Relaxed point defects in Te2MoSGa (R3m)

Each is one defect in a periodic cell, named by the atoms that it adds and removes. Nearby atoms may have rearranged, and its site needn't be the most stable one. Unless it was free, the lattice is the bulk crystal's, which may come from another functional.

Mo in place of one Te atom (Ga18Mo19S18Te35, charge -2), loosely relaxed in r2SCAN+rVV10:
90
Lattice="-5.3335 -9.238 0 5.3335 -9.238 0 1.7778 1.0264 22.0811" pbc="T T T"
Te -0.009 -18.377 0.146
Te 1.775 -15.361 0.056
Te -0.009 -12.357 0.122
Te -0.009 -6.144 0.109
Te 3.54 -6.121 0.056
Te 1.726 -3.05 0.119
Te -1.747 -3.049 0.123
Mo -0.008 -8.283 1.806
Mo -3.313 -8.23 1.759
Mo 3.288 -8.231 1.755
Mo -0.007 -14.4 1.932
Mo -1.787 -11.246 1.86
Mo 1.763 -11.238 1.857
Mo -1.815 -5.129 1.876
Mo 1.793 -5.127 1.875
Mo -0.009 -1.923 1.911
Mo -0.013 -17.682 3.021
Te -0.008 -12.303 3.641
Te -0.009 -6.193 3.61
Te 1.75 -15.463 3.748
Te 3.569 -12.238 3.667
Te -1.765 -9.26 3.682
Te 1.75 -9.256 3.682
Te 3.567 -6.223 3.744
Te 1.745 -3.001 3.67
Te 0.011 -14.391 7.122
Te -1.767 -11.314 7.115
Te 1.787 -11.313 7.119
Te -3.56 -8.237 7.117
Te 0.012 -8.23 7.147
Te 3.583 -8.236 7.105
Te -1.768 -5.15 7.113
Te 1.787 -5.152 7.121
Te 0.012 -2.054 7.13
Mo 1.795 -15.419 8.916
Mo 0.009 -12.338 8.917
Mo 3.559 -12.349 8.915
Mo -1.783 -9.279 8.921
Mo 1.819 -9.268 8.921
Mo 5.336 -9.236 8.934
Mo 0.009 -6.165 8.923
Mo 3.567 -6.193 8.917
Mo 1.805 -3.105 8.916
Te 0.012 -14.389 10.699
Te -1.764 -11.314 10.712
Te 1.791 -11.313 10.706
Te -3.541 -8.224 10.713
Te 0.015 -8.232 10.69
Te 3.566 -8.221 10.727
Te -1.769 -5.147 10.714
Te 1.791 -5.148 10.706
Te 0.013 -2.071 10.699
S 1.782 -15.397 14.112
S 0 -12.321 14.109
S 3.559 -12.322 14.107
S -1.778 -9.243 14.114
S 1.781 -9.245 14.118
S 5.34 -9.243 14.118
S 0.007 -6.163 14.112
S 3.562 -6.162 14.113
S 1.78 -3.084 14.112
Ga 0.003 -14.37 15.208
Ga -1.776 -11.298 15.205
Ga 1.779 -11.303 15.202
Ga -3.551 -8.211 15.206
Ga -0.001 -8.217 15.203
Ga 3.56 -8.216 15.203
Ga -1.772 -5.133 15.205
Ga 1.784 -5.134 15.206
Ga 0 -2.061 15.204
Ga -0.003 -14.372 17.64
Ga -1.784 -11.301 17.638
Ga 1.771 -11.305 17.632
Ga -3.56 -8.214 17.639
Ga -0.01 -8.222 17.634
Ga 3.555 -8.222 17.635
Ga -1.786 -5.136 17.638
Ga 1.773 -5.136 17.641
Ga -0.008 -2.062 17.638
S 1.773 -15.404 18.73
S -0.007 -12.322 18.724
S 3.551 -12.324 18.722
S -1.785 -9.245 18.72
S 1.774 -9.249 18.703
S 5.334 -9.244 18.72
S -0.004 -6.168 18.719
S 3.551 -6.168 18.72
S 1.772 -3.085 18.725
Te 0.072 -8.283 22.003
Te 3.466 -8.282 21.996

Mo in place of one Te atom (Ga18Mo19S18Te35, charge -1, atomic moments summing to 0.8 μB), loosely relaxed in r2SCAN+rVV10:
90
Lattice="-5.3335 -9.238 0 5.3335 -9.238 0 1.7778 1.0264 22.0811" pbc="T T T"
Te 1.781 -15.357 0.049
Te -0.008 -18.366 0.149
Te -0.008 -12.355 0.12
Te -0.008 -6.141 0.112
Te 3.535 -6.115 0.051
Te -1.745 -3.036 0.127
Te 1.727 -3.037 0.123
Mo -0.007 -8.283 1.811
Mo -3.306 -8.225 1.762
Mo 3.281 -8.226 1.757
Mo -0.006 -14.4 1.92
Mo -1.78 -11.248 1.866
Mo 1.757 -11.239 1.865
Mo -1.816 -5.113 1.879
Mo 1.795 -5.111 1.88
Mo -0.007 -1.91 1.91
Mo -0.013 -17.73 3.052
Te -0.007 -12.315 3.649
Te -0.009 -6.19 3.608
Te 1.769 -15.458 3.71
Te 3.575 -12.224 3.67
Te -1.762 -9.26 3.684
Te 1.749 -9.255 3.686
Te 3.554 -6.22 3.706
Te 1.742 -2.987 3.675
Te 0.01 -14.394 7.126
Te -1.768 -11.313 7.122
Te 1.789 -11.312 7.124
Te -3.555 -8.244 7.126
Te 0.011 -8.229 7.13
Te 3.575 -8.243 7.124
Te -1.764 -5.15 7.121
Te 1.784 -5.152 7.121
Te 0.01 -2.06 7.127
Mo 1.796 -15.427 8.912
Mo 0.012 -12.342 8.915
Mo 3.567 -12.344 8.915
Mo -1.769 -9.267 8.916
Mo 1.797 -9.265 8.917
Mo 5.345 -9.259 8.932
Mo 0.011 -6.179 8.919
Mo 3.564 -6.19 8.912
Mo 1.793 -3.105 8.914
Te 0.013 -14.393 10.697
Te -1.765 -11.313 10.706
Te 1.79 -11.311 10.705
Te -3.539 -8.228 10.71
Te 0.012 -8.232 10.703
Te 3.565 -8.227 10.711
Te 1.793 -5.151 10.705
Te -1.767 -5.149 10.705
Te 0.013 -2.076 10.706
S 1.778 -15.401 14.115
S -0.003 -12.324 14.111
S 3.558 -12.324 14.111
S -1.779 -9.245 14.111
S 1.778 -9.244 14.114
S 5.335 -9.244 14.111
S 0.001 -6.164 14.113
S 3.556 -6.163 14.114
S 1.778 -3.086 14.115
Ga 0 -14.376 15.205
Ga -1.778 -11.297 15.205
Ga 1.778 -11.301 15.199
Ga -3.555 -8.217 15.202
Ga -0.002 -8.218 15.201
Ga 3.558 -8.218 15.202
Ga -1.776 -5.138 15.205
Ga 1.779 -5.139 15.205
Ga 0 -2.059 15.204
Ga -0.003 -14.375 17.642
Ga -1.783 -11.298 17.641
Ga 1.774 -11.306 17.631
Ga -3.56 -8.217 17.638
Ga -0.009 -8.22 17.636
Ga 3.556 -8.22 17.636
Ga -1.781 -5.137 17.642
Ga 1.774 -5.138 17.643
Ga -0.003 -2.06 17.641
S 1.775 -15.402 18.723
S -0.005 -12.321 18.723
S 3.553 -12.321 18.723
S 1.774 -9.25 18.699
S -1.785 -9.243 18.723
S 5.334 -9.243 18.723
S -0.003 -6.166 18.723
S 3.552 -6.166 18.723
S 1.774 -3.085 18.726
Te 0.072 -8.28 22.013
Te 3.465 -8.281 22.005

Mo in place of one Te atom (Ga18Mo19S18Te35, charge +1, atomic moments summing to 0.8 μB), loosely relaxed in r2SCAN+rVV10:
90
Lattice="-5.3335 -9.238 0 5.3335 -9.238 0 1.7778 1.0264 22.0811" pbc="T T T"
Te 1.761 -15.385 0.076
Te -3.539 -12.329 0.073
Te -0.009 -12.321 0.076
Te 3.525 -12.326 0.074
Te -1.766 -9.258 0.075
Te 1.751 -9.257 0.072
Te -0.008 -6.169 0.089
Te 3.555 -6.147 0.075
Mo -0.009 -14.349 1.877
Mo -1.77 -11.297 1.878
Mo 1.753 -11.296 1.876
Mo -3.615 -8.245 1.866
Mo -0.008 -8.201 1.883
Mo 3.596 -8.244 1.866
Mo -1.771 -5.139 1.879
Mo 1.756 -5.138 1.879
Mo -0.008 -1.996 1.858
Mo 5.326 -9.242 3.375
Te 1.752 -15.426 3.669
Te -0.004 -12.322 3.689
Te 3.562 -12.286 3.668
Te -1.834 -9.249 3.679
Te 1.82 -9.25 3.679
Te -0.004 -6.164 3.687
Te 3.572 -6.19 3.671
Te 1.756 -3.047 3.67
Te 0.008 -14.363 7.106
Te -1.771 -11.282 7.103
Te 1.787 -11.281 7.103
Te -3.563 -8.21 7.104
Te 0.008 -8.204 7.107
Te 3.577 -8.208 7.105
Te -1.771 -5.123 7.104
Te 1.786 -5.121 7.105
Te 0.008 -2.024 7.105
Mo 1.788 -15.394 8.888
Mo 0.01 -12.313 8.888
Mo 3.567 -12.311 8.887
Mo -1.773 -9.236 8.889
Mo 1.793 -9.235 8.89
Mo 5.343 -9.231 8.908
Mo 0.01 -6.153 8.889
Mo 3.566 -6.155 8.889
Mo 1.787 -3.071 8.887
Te 0.01 -14.358 10.68
Te -1.768 -11.281 10.681
Te 1.788 -11.281 10.681
Te -3.541 -8.196 10.688
Te 0.01 -8.201 10.679
Te 3.561 -8.195 10.689
Te -1.768 -5.118 10.68
Te 1.788 -5.118 10.68
Te 0.009 -2.046 10.686
S 1.78 -15.393 14.116
S 0.002 -12.314 14.115
S 3.558 -12.314 14.116
S -1.775 -9.235 14.116
S 1.78 -9.235 14.116
S 5.336 -9.235 14.114
S 0.003 -6.155 14.115
S 3.558 -6.155 14.116
S 1.781 -3.077 14.116
Ga 0.003 -14.368 15.2
Ga -1.775 -11.29 15.201
Ga 1.781 -11.289 15.2
Ga -3.553 -8.21 15.199
Ga 0.004 -8.209 15.2
Ga 3.559 -8.209 15.2
Ga -1.774 -5.13 15.2
Ga 1.781 -5.13 15.202
Ga 0.004 -2.051 15.2
Ga -0.005 -14.372 17.637
Ga -1.782 -11.295 17.638
Ga 1.773 -11.293 17.638
Ga -3.56 -8.214 17.636
Ga -0.003 -8.212 17.637
Ga 3.551 -8.213 17.637
Ga -1.78 -5.134 17.637
Ga 1.774 -5.134 17.64
Ga -0.004 -2.056 17.638
S 1.774 -15.396 18.725
S -0.004 -12.318 18.729
S 3.551 -12.318 18.729
S -1.781 -9.239 18.724
S 1.774 -9.239 18.728
S 5.329 -9.239 18.725
S -0.004 -6.159 18.731
S 3.552 -6.159 18.73
S 1.774 -3.079 18.732
Te 7.104 -8.218 22.062

Mo in place of one S atom (Ga18Mo19S17Te36, charge -2, atomic moments summing to 1.6 μB), loosely relaxed in r2SCAN+rVV10:
90
Lattice="-5.3335 -9.238 0 5.3335 -9.238 0 1.7778 1.0264 22.0811" pbc="T T T"
Te 1.757 -15.394 0.042
Te -0.018 -12.315 0.04
Te 3.538 -12.318 0.039
Te -1.799 -9.237 0.044
Te 1.762 -9.236 0.041
Te 5.314 -9.241 0.035
Te -0.017 -6.153 0.039
Te 3.536 -6.161 0.044
Te 1.758 -3.079 0.042
Mo -0.018 -14.361 1.833
Mo -1.797 -11.285 1.834
Mo 1.761 -11.284 1.832
Mo -3.583 -8.205 1.833
Mo -0.018 -8.198 1.832
Mo 3.545 -8.211 1.834
Mo -1.796 -5.124 1.834
Mo 1.755 -5.124 1.835
Mo -0.021 -2.043 1.833
Te 1.76 -15.392 3.627
Te -0.016 -12.313 3.626
Te 3.537 -12.314 3.628
Te -1.796 -9.232 3.622
Te 1.761 -9.234 3.624
Te 5.317 -9.238 3.634
Te -0.019 -6.154 3.63
Te 3.539 -6.156 3.625
Te 1.759 -3.076 3.627
Te 0.005 -14.349 7.208
Te -1.758 -11.28 7.207
Te 1.786 -11.268 7.208
Te -3.55 -8.194 7.219
Te 0.012 -8.203 7.216
Te 3.549 -8.172 7.188
Te -1.774 -5.109 7.215
Te 1.793 -5.114 7.205
Te 0.018 -2.019 7.234
Mo 1.765 -15.369 9
Mo 0.013 -12.304 9.003
Mo 3.544 -12.29 9.002
Mo -1.76 -9.255 8.996
Mo 1.808 -9.227 8.998
Mo 5.289 -9.175 8.99
Mo 0.018 -6.148 8.997
Mo 3.567 -6.141 9.005
Mo 1.827 -3.084 8.998
Te 0.004 -14.343 10.797
Te -1.759 -11.278 10.794
Te 1.782 -11.265 10.795
Te -3.55 -8.2 10.798
Te 0.009 -8.199 10.775
Te 3.557 -8.185 10.827
Te -1.775 -5.11 10.777
Te 1.783 -5.111 10.792
Te 0.016 -2.004 10.787
Mo 5.35 -9.25 13.078
S 1.788 -15.382 14.094
S 0.009 -12.309 14.081
S 3.548 -12.333 14.091
S -1.75 -9.229 14.118
S 1.772 -9.228 14.12
S 0.01 -6.158 14.087
S 3.563 -6.145 14.1
S 1.804 -3.096 14.092
Ga -3.821 -8.364 14.969
Ga 3.851 -8.369 14.968
Ga 0.01 -1.765 14.953
Ga 0.01 -14.368 15.142
Ga -1.771 -11.284 15.147
Ga 1.791 -11.284 15.146
Ga 0.012 -8.211 15.176
Ga -1.776 -5.134 15.16
Ga 1.795 -5.133 15.161
Ga -3.596 -8.236 17.442
Ga 3.609 -8.236 17.439
Ga 0.006 -2.014 17.434
Ga 0.002 -14.362 17.575
Ga -1.769 -11.302 17.578
Ga 1.779 -11.299 17.578
Ga 0.002 -8.213 17.592
Ga -1.769 -5.142 17.584
Ga 1.774 -5.142 17.585
S 1.775 -15.423 18.633
S 3.586 -12.305 18.63
S -1.805 -9.229 18.63
S 1.814 -9.228 18.628
S 3.565 -6.184 18.632
S 1.755 -3.068 18.631
S 0.003 -12.316 18.696
S 5.339 -9.245 18.66
S 0.001 -6.161 18.703

Mo in place of one S atom (Ga18Mo19S17Te36, charge -4), loosely relaxed in r2SCAN+rVV10:
90
Lattice="-5.3335 -9.238 0 5.3335 -9.238 0 1.7778 1.0264 22.0811" pbc="T T T"
Te 1.764 -15.387 0.123
Te -0.008 -12.309 0.125
Te 3.547 -12.309 0.111
Te -1.791 -9.232 0.127
Te 1.771 -9.23 0.12
Te 5.322 -9.24 0.102
Te 3.545 -6.158 0.119
Te -0.006 -6.143 0.12
Te 1.765 -3.073 0.115
Mo -0.019 -14.364 1.91
Mo -1.8 -11.279 1.908
Mo 1.783 -11.276 1.908
Mo -3.592 -8.206 1.903
Mo -0.007 -8.183 1.907
Mo 3.566 -8.21 1.904
Mo -1.787 -5.105 1.906
Mo 1.771 -5.114 1.909
Mo -0.015 -2.034 1.903
Te 1.768 -15.389 3.695
Te -0.009 -12.306 3.693
Te 3.55 -12.306 3.705
Te -1.793 -9.224 3.689
Te 1.774 -9.226 3.692
Te 5.324 -9.237 3.705
Te 3.545 -6.157 3.702
Te -0.011 -6.142 3.696
Te 1.764 -3.069 3.702
Te -1.761 -11.282 7.243
Te 1.772 -11.285 7.241
Te 0.004 -14.354 7.256
Te 0.003 -8.208 7.282
Te -1.787 -5.12 7.289
Te 1.792 -5.12 7.284
Te -3.609 -8.236 7.372
Te 3.615 -8.233 7.367
Te 0.007 -1.97 7.365
Mo 3.504 -12.28 9.049
Mo 1.844 -3.047 9.049
Mo 1.738 -15.365 9.073
Mo 0.007 -12.305 9.061
Mo -1.768 -9.288 9.056
Mo 1.78 -9.29 9.054
Mo 0.009 -6.156 9.073
Mo 3.601 -6.123 9.07
Mo 5.336 -9.231 9.268
Te 0.006 -8.214 10.829
Te -1.778 -5.103 10.831
Te 1.79 -5.104 10.833
Te 0.003 -14.341 10.883
Te -1.764 -11.282 10.882
Te 1.776 -11.282 10.885
Te -3.471 -8.152 11.009
Te 3.476 -8.145 11.002
Te 0.009 -2.135 11.032
Mo 5.327 -9.219 12.608
S 1.801 -15.344 14.038
S 3.522 -12.363 14.039
S 0.004 -12.312 13.999
S 0.005 -6.163 14.021
S 3.538 -6.109 14.04
S 1.819 -3.131 14.042
S -1.712 -9.238 14.054
S 1.724 -9.239 14.052
Ga -3.879 -8.408 14.64
Ga 0.008 -1.675 14.608
Ga 3.888 -8.404 14.655
Ga 0.003 -14.361 15.059
Ga -1.77 -11.293 15.065
Ga 1.777 -11.292 15.066
Ga 0.008 -8.196 15.131
Ga -1.763 -5.144 15.113
Ga 1.773 -5.147 15.118
Ga -3.638 -8.258 17.193
Ga 3.642 -8.253 17.202
Ga 0.006 -1.956 17.176
Ga 0.002 -14.347 17.48
Ga -1.763 -11.305 17.485
Ga 1.769 -11.3 17.486
Ga 0.003 -8.19 17.531
Ga -1.75 -5.148 17.521
Ga 1.761 -5.146 17.524
S 1.769 -15.449 18.493
S 3.614 -12.281 18.489
S -1.837 -9.215 18.491
S 1.84 -9.215 18.498
S 5.337 -9.24 18.504
S 3.572 -6.208 18.503
S 1.725 -3.042 18.492
S 0.003 -12.312 18.636
S 0.004 -6.156 18.683

Mo in place of one S atom (Ga18Mo19S17Te36, charge -1, atomic moments summing to 2.6 μB), relaxed in r2SCAN+rVV10:
90
Lattice="-5.3335 -9.238 0 5.3335 -9.238 0 1.7778 1.0264 22.0811" pbc="T T T"
Te 1.763 -15.383 0.056
Te -0.014 -12.304 0.055
Te 3.541 -12.305 0.055
Te -1.793 -9.225 0.056
Te 1.763 -9.224 0.054
Te 5.318 -9.225 0.056
Te -0.014 -6.145 0.056
Te 3.541 -6.146 0.055
Te 1.762 -3.066 0.056
Mo -0.016 -14.351 1.852
Mo -1.793 -11.272 1.852
Mo 1.763 -11.272 1.851
Mo -3.572 -8.193 1.852
Mo -0.015 -8.192 1.852
Mo 3.54 -8.192 1.852
Mo -1.793 -5.113 1.852
Mo 1.763 -5.113 1.853
Mo -0.016 -2.034 1.852
Te 1.764 -15.383 3.643
Te -0.014 -12.304 3.643
Te 3.542 -12.305 3.644
Te -1.791 -9.225 3.643
Te 1.764 -9.225 3.643
Te 5.319 -9.225 3.645
Te -0.013 -6.146 3.644
Te 3.542 -6.146 3.644
Te 1.764 -3.066 3.644
Te 0.004 -14.358 7.232
Te -1.77 -11.281 7.229
Te 1.781 -11.282 7.23
Te -3.546 -8.195 7.229
Te 0.006 -8.206 7.232
Te 3.554 -8.196 7.23
Te -1.78 -5.119 7.236
Te 1.789 -5.119 7.233
Te 0.004 -2.05 7.228
Mo 1.774 -15.394 9.028
Mo 0.007 -12.314 9.024
Mo 3.558 -12.305 9.025
Mo -1.774 -9.24 9.022
Mo 1.789 -9.242 9.024
Mo 5.34 -9.235 9.004
Mo 0.008 -6.157 9.015
Mo 3.573 -6.155 9.026
Mo 1.789 -3.068 9.022
Te 0.005 -14.358 10.817
Te -1.769 -11.281 10.815
Te 1.781 -11.281 10.816
Te -3.56 -8.214 10.828
Te 0.007 -8.203 10.807
Te 3.572 -8.211 10.828
Te -1.771 -5.124 10.802
Te 1.785 -5.123 10.804
Te 0.008 -2.032 10.821
Mo 5.333 -9.22 13.076
S 0.006 -12.313 14.03
S 1.786 -15.386 14.06
S 3.547 -12.331 14.05
S -1.749 -9.23 14.083
S 1.763 -9.23 14.08
S 0.008 -6.16 14.053
S 3.561 -6.147 14.064
S 1.799 -3.094 14.056
Ga 0.006 -1.774 14.929
Ga -3.804 -8.36 14.958
Ga 3.817 -8.36 14.965
Ga 0.008 -14.364 15.109
Ga -1.767 -11.289 15.11
Ga 1.781 -11.288 15.108
Ga -1.774 -5.133 15.13
Ga 1.791 -5.133 15.132
Ga 0.009 -8.212 15.151
Ga -3.593 -8.236 17.427
Ga 3.605 -8.235 17.431
Ga 0.008 -2.008 17.407
Ga 0.004 -14.362 17.543
Ga -1.765 -11.3 17.543
Ga 1.777 -11.297 17.541
Ga 0.003 -8.204 17.571
Ga -1.759 -5.145 17.556
Ga 1.771 -5.141 17.557
S 1.778 -15.419 18.601
S 3.586 -12.303 18.59
S -1.8 -9.231 18.604
S 1.808 -9.231 18.604
S 5.34 -9.244 18.635
S 3.565 -6.179 18.604
S 1.758 -3.065 18.595
S 0.006 -12.316 18.661
S 0.005 -6.157 18.687

Mo in place of one S atom (Ga18Mo19S17Te36, charge -3, atomic moments summing to 0.7 μB), loosely relaxed in r2SCAN+rVV10:
90
Lattice="-5.3335 -9.238 0 5.3335 -9.238 0 1.7778 1.0264 22.0811" pbc="T T T"
Te -5.316 -9.252 0.015
Te -0.015 -6.137 0.047
Te 1.771 -3.059 0.042
Te 1.767 -15.391 0.065
Te -0.004 -12.304 0.056
Te 3.553 -12.303 0.059
Te -1.79 -9.228 0.058
Te 1.781 -9.211 0.076
Te 3.53 -6.168 0.09
Mo -0.003 -14.351 1.845
Mo -1.794 -11.275 1.845
Mo 1.777 -11.278 1.843
Mo 3.64 -8.259 1.847
Mo -3.588 -8.222 1.843
Mo -0.039 -8.168 1.844
Mo -1.784 -5.108 1.846
Mo 1.725 -5.072 1.845
Mo 0.008 -2.024 1.844
Te 1.767 -15.392 3.627
Te -0.003 -12.303 3.632
Te 3.551 -12.301 3.631
Te -1.791 -9.224 3.629
Te 1.778 -9.212 3.614
Te 3.532 -6.163 3.605
Te -0.017 -6.139 3.644
Te 1.772 -3.058 3.648
Te 5.354 -9.252 3.679
Te -1.74 -11.258 7.147
Te -0.006 -14.349 7.213
Te 1.766 -11.275 7.2
Te -3.549 -8.206 7.223
Te 0.008 -8.22 7.199
Te 3.563 -8.195 7.209
Te -1.803 -5.126 7.204
Te 1.763 -5.106 7.249
Te 0.005 -2.061 7.252
Mo 1.762 -15.386 9.007
Mo -0.017 -12.276 9.003
Mo 3.484 -12.327 9.006
Mo -1.753 -9.271 8.998
Mo 1.789 -9.245 9.003
Mo 5.329 -9.218 9.005
Mo -0.057 -6.201 8.995
Mo 3.578 -6.152 9.005
Mo 1.912 -2.992 8.992
Te 1.753 -5.099 10.74
Te -0.009 -14.342 10.792
Te 1.76 -11.274 10.806
Te -3.546 -8.209 10.803
Te 0.006 -8.212 10.797
Te 3.556 -8.199 10.813
Te -1.794 -5.13 10.796
Te 0.002 -2.062 10.78
Te -1.742 -11.252 10.851
Mo 5.331 -9.245 13.018
S 1.79 -15.376 14.091
S 0.007 -12.31 14.062
S 3.545 -12.344 14.09
S -1.754 -9.226 14.115
S 1.757 -9.228 14.112
S 0.004 -6.158 14.09
S 3.552 -6.143 14.097
S 1.801 -3.109 14.092
Ga -3.842 -8.369 14.936
Ga 3.843 -8.375 14.945
Ga 0.008 -1.751 14.92
Ga 0.005 -14.366 15.128
Ga -1.772 -11.287 15.128
Ga 1.787 -11.287 15.129
Ga 0.003 -8.212 15.179
Ga -1.78 -5.137 15.172
Ga 1.788 -5.137 15.171
Ga -3.605 -8.239 17.42
Ga 3.611 -8.237 17.427
Ga 0.004 -2 17.411
Ga 0.003 -14.36 17.56
Ga -1.767 -11.301 17.557
Ga 1.777 -11.298 17.559
Ga 0.003 -8.203 17.598
Ga -1.764 -5.143 17.598
Ga 1.773 -5.141 17.596
S 1.77 -15.427 18.622
S 3.587 -12.296 18.616
S -1.811 -9.229 18.611
S 1.816 -9.229 18.617
S 3.57 -6.187 18.624
S 1.753 -3.057 18.615
S 0.004 -12.314 18.681
S 5.337 -9.242 18.653
S 0.004 -6.159 18.72

Mo in place of one S atom (Ga18Mo19S17Te36, charge +1, atomic moments summing to 0.9 μB), loosely relaxed in r2SCAN+rVV10:
90
Lattice="-5.3335 -9.238 0 5.3335 -9.238 0 1.7778 1.0264 22.0811" pbc="T T T"
Mo -0.002 -14.602 1.709
Mo -1.783 -11.492 1.727
Mo 1.791 -11.518 1.712
Mo -3.588 -8.401 1.676
Mo 0.025 -8.402 1.678
Mo 3.55 -8.441 1.714
Mo 1.769 -5.365 1.711
Mo -1.784 -5.347 1.709
Mo -0.021 -2.281 1.711
Te 1.772 -15.623 3.504
Te 0 -12.54 3.51
Te 3.554 -12.543 3.522
Te 1.773 -9.459 3.489
Te 5.335 -9.459 3.487
Te -1.782 -9.414 3.476
Te -0.001 -6.385 3.505
Te 3.554 -6.391 3.506
Te 1.774 -3.304 3.511
Te 0.005 -14.497 7.05
Te -1.772 -11.416 7.047
Te 3.56 -8.341 7.05
Te -1.773 -5.261 7.049
Te 1.783 -5.262 7.048
Te 0.004 -2.179 7.047
Te 1.782 -11.418 7.05
Te -3.551 -8.339 7.052
Te 0.005 -8.34 7.05
Mo 1.783 -15.528 8.839
Mo 0.005 -12.448 8.837
Mo 3.563 -12.449 8.835
Mo -1.772 -9.37 8.839
Mo 1.783 -9.37 8.839
Mo 5.339 -9.372 8.84
Mo 0.006 -6.291 8.837
Mo 3.562 -6.292 8.837
Mo 1.783 -3.21 8.834
Te 0.003 -14.494 10.63
Te -1.777 -11.417 10.63
Te 1.783 -11.417 10.629
Te -3.552 -8.336 10.63
Te 0.003 -8.335 10.63
Te 3.558 -8.337 10.63
Te -1.773 -5.255 10.629
Te 1.781 -5.255 10.628
Te 0.003 -2.18 10.632
S 1.798 -15.159 14.236
S -0.003 -12.086 14.187
S -1.779 -9.023 14.215
S 1.776 -9.023 14.217
S 5.335 -9.011 14.184
S -0.002 -5.905 14.243
S 3.531 -5.921 14.241
S 3.636 -12.022 14.418
S 1.689 -2.782 14.422
Ga -0.001 -14.13 15.265
Ga -1.75 -11.068 15.334
Ga 1.746 -11.068 15.334
Ga -3.572 -8.005 15.283
Ga -0.002 -7.985 15.275
Ga 3.575 -8.01 15.282
Ga -1.781 -4.893 15.334
Ga 1.776 -4.891 15.335
Ga -0.006 -1.642 15.664
Ga -0.001 -14.111 17.696
Ga -3.658 -8.141 17.729
Ga 3.661 -8.145 17.726
Ga 0.001 -8.005 17.697
Ga -1.757 -11.083 17.764
Ga 1.754 -11.084 17.764
Ga -1.709 -4.864 17.77
Ga 1.706 -4.86 17.77
Ga 5.329 -10.393 18.234
S 3.56 -12.047 18.84
S -1.759 -9.009 18.798
S 1.759 -9.01 18.797
S 3.646 -6.008 18.832
S 1.767 -2.804 18.84
S 1.676 -15.242 18.85
S -0.003 -12.121 18.865
S 0 -5.96 18.857
Mo 5.33 -7.744 19.731
Te 1.768 -11.507 22.034
Te 3.601 -8.471 21.965
Te -0.003 -8.42 22.015
Te 5.328 -5.382 22.002
Te -1.78 -5.329 21.999
Te 1.77 -5.329 22
Te -0.004 -2.283 22.013
Te 3.556 -2.27 22.033
Te 1.725 0.769 21.966

Te in place of one Ga atom (Ga17Mo18S18Te37, charge -1), loosely relaxed in r2SCAN+rVV10:
90
Lattice="-5.3335 -9.238 0 5.3335 -9.238 0 1.7778 1.0264 22.0811" pbc="T T T"
Te -1.789 -9.254 0.039
Te 1.778 -9.249 0.036
Te -0.006 -6.171 0.027
Te 3.551 -6.184 0.044
Te 1.768 -3.08 0.043
Te 0 -0.018 0.043
Te -0.001 -12.33 0.056
Te -3.561 -6.196 0.056
Te -1.764 -3.079 0.052
Mo -0.005 -14.385 1.83
Mo -1.784 -11.297 1.832
Mo 1.78 -11.293 1.832
Mo -3.56 -8.229 1.842
Mo -0.007 -8.219 1.824
Mo 3.552 -8.222 1.833
Mo -1.782 -5.137 1.824
Mo 1.772 -5.137 1.821
Mo 0 -2.055 1.844
Te 1.777 -15.409 3.622
Te 0 -12.333 3.618
Te 3.554 -12.332 3.625
Te -1.775 -9.253 3.625
Te 1.773 -9.248 3.62
Te 5.328 -9.248 3.633
Te -0.003 -6.17 3.613
Te 3.549 -6.171 3.618
Te 1.78 -3.096 3.624
Te -0.002 -14.354 7.135
Te -1.78 -11.283 7.135
Te 1.769 -11.272 7.137
Te -3.56 -8.197 7.124
Te -0.002 -8.194 7.135
Te 3.55 -8.196 7.134
Te -1.782 -5.115 7.132
Te 1.775 -5.119 7.134
Te -0.004 -2.044 7.131
Mo 1.778 -15.39 8.919
Mo -0.002 -12.31 8.929
Mo 3.549 -12.305 8.918
Mo -1.789 -9.228 8.912
Mo 1.775 -9.226 8.929
Mo 5.337 -9.23 8.915
Mo -0.004 -6.143 8.923
Mo 3.554 -6.148 8.923
Mo 1.773 -3.074 8.924
Te 0.004 -14.362 10.714
Te -1.787 -11.271 10.71
Te 1.775 -11.271 10.72
Te -3.561 -8.199 10.712
Te -0.023 -8.192 10.701
Te 3.568 -8.195 10.705
Te -1.786 -5.108 10.715
Te 1.775 -5.117 10.722
Te -0.01 -2.039 10.714
S 1.76 -8.816 13.627
S -0.091 -12.379 13.826
S 1.763 -15.39 14.136
S 5.281 -9.255 14.127
S -1.8 -9.235 14.076
S 3.579 -6.066 14.071
S -0.098 -6.018 14.098
S 1.709 -3.043 14.083
S 3.328 -12.252 14.266
Ga -1.67 -11.361 15.043
Ga 0.077 -8.189 14.974
Ga 3.415 -8.172 15.041
Ga -0.016 -14.216 15.112
Ga 1.774 -5.1 15.124
Ga -3.582 -8.228 15.154
Ga -0.05 -2.072 15.204
Ga -1.851 -5.116 15.276
Te 2.026 -10.921 15.88
Ga -1.684 -11.356 17.511
Ga 0.057 -8.31 17.45
Ga 3.507 -8.267 17.489
Ga 0.002 -14.381 17.57
Ga -3.558 -8.263 17.57
Ga 1.809 -5.162 17.56
Ga 0.01 -2.126 17.633
Ga -1.742 -5.204 17.701
Ga 1.913 -11.547 18.314
S -1.734 -9.284 18.585
S 5.296 -9.268 18.628
S 0.07 -6.281 18.639
S 3.569 -6.208 18.643
S 1.759 -15.456 18.696
S 1.86 -3.109 18.662
S 1.774 -9.254 18.767
S -0.098 -12.443 18.902
S 3.828 -12.516 19.028
